Relaxed point defects in HfPt3Ag2Se6 (Cm)

Each is one defect in a periodic cell, named by the atoms that it adds and removes. Nearby atoms may have rearranged, and its site needn't be the most stable one. Unless it was free, the lattice is the bulk crystal's, which may come from another functional.

One Ag vacancy (Ag11Hf6Pt18Se36), relaxed in r2SCAN:
71
Lattice="-0.0715 0 11.2124 -12.4233 0 -11.2409 6.3189 -10.9229 -11.1981" pbc="T T T"
Pt -3.083 -9.129 -16.842
Pt -6.155 -7.291 -16.81
Se -5.052 -8.948 -15.328
Ag -8.207 -7.274 -14.91
Ag -10.306 -3.648 -13.159
Ag -4.059 -7.275 -13.145
Se -1.042 -9.207 -12.592
Se -7.268 -5.54 -12.589
Pt -3.109 -9.132 -11.232
Pt -6.183 -7.281 -11.204
Pt -3.091 -5.446 -11.225
Se -2.12 -7.293 -9.898
Se -8.367 -3.629 -9.912
Se 1.194 -9.279 -9.677
Se -5.081 -8.944 -9.721
Se -5.086 -5.607 -9.739
Ag -8.239 -7.284 -9.301
Ag -10.353 -3.649 -7.551
Ag -4.106 -7.274 -7.537
Se -3.914 -3.632 -7.162
Se -10.186 0 -7.191
Se 2.333 -7.291 -7.147
Se -1.076 -9.221 -6.974
Se 5.143 -9.011 -6.957
Se -7.31 -5.546 -6.984
Se -1.063 -5.377 -6.969
Se -7.323 -1.702 -6.988
Pt 3.089 -9.066 -5.577
Hf 0.303 -7.339 -5.591
Pt 3.106 -5.482 -5.612
Pt -3.141 -5.441 -5.626
Hf -5.945 -3.584 -5.605
Pt 0.02 -3.632 -5.584
Pt -3.159 -1.857 -5.592
Pt -9.402 -1.794 -5.643
Hf -12.227 0 -5.629
Pt -6.238 0 -5.549
Se -2.169 -7.289 -4.297
Se -8.417 -3.634 -4.311
Se 1.133 -9.272 -4.062
Se -5.129 -5.613 -4.136
Se 1.119 -5.31 -4.122
Se -5.114 -1.651 -4.076
Ag -2.031 -3.649 -3.683
Ag -8.308 0 -3.7
Ag -4.113 0 -1.91
Se -3.944 -3.656 -1.563
Se -10.202 0 -1.591
Se 2.303 -7.267 -1.549
Se 5.144 -8.999 -1.372
Se -1.093 -5.383 -1.362
Se -1.103 -1.924 -1.386
Se -7.36 -1.716 -1.394
Pt 3.079 -9.068 -0.006
Hf 0.287 -7.36 0.025
Pt 3.085 -5.477 0.002
Hf -5.961 -3.563 0.011
Pt -0.007 -3.642 0.023
Pt -3.168 -1.855 -0.021
Pt -9.427 -1.791 -0.034
Hf -12.241 0 -0.022
Pt -6.247 0 0.013
Se -2.168 0 1.287
Se 1.09 -5.316 1.488
Se 1.095 -1.979 1.506
Se -5.125 -1.644 1.521
Ag -2.063 -3.638 1.926
Ag -8.303 0 1.906
Se -1.176 -1.912 4.241
Se -2.248 0 6.929
Se 1.053 -1.975 7.111
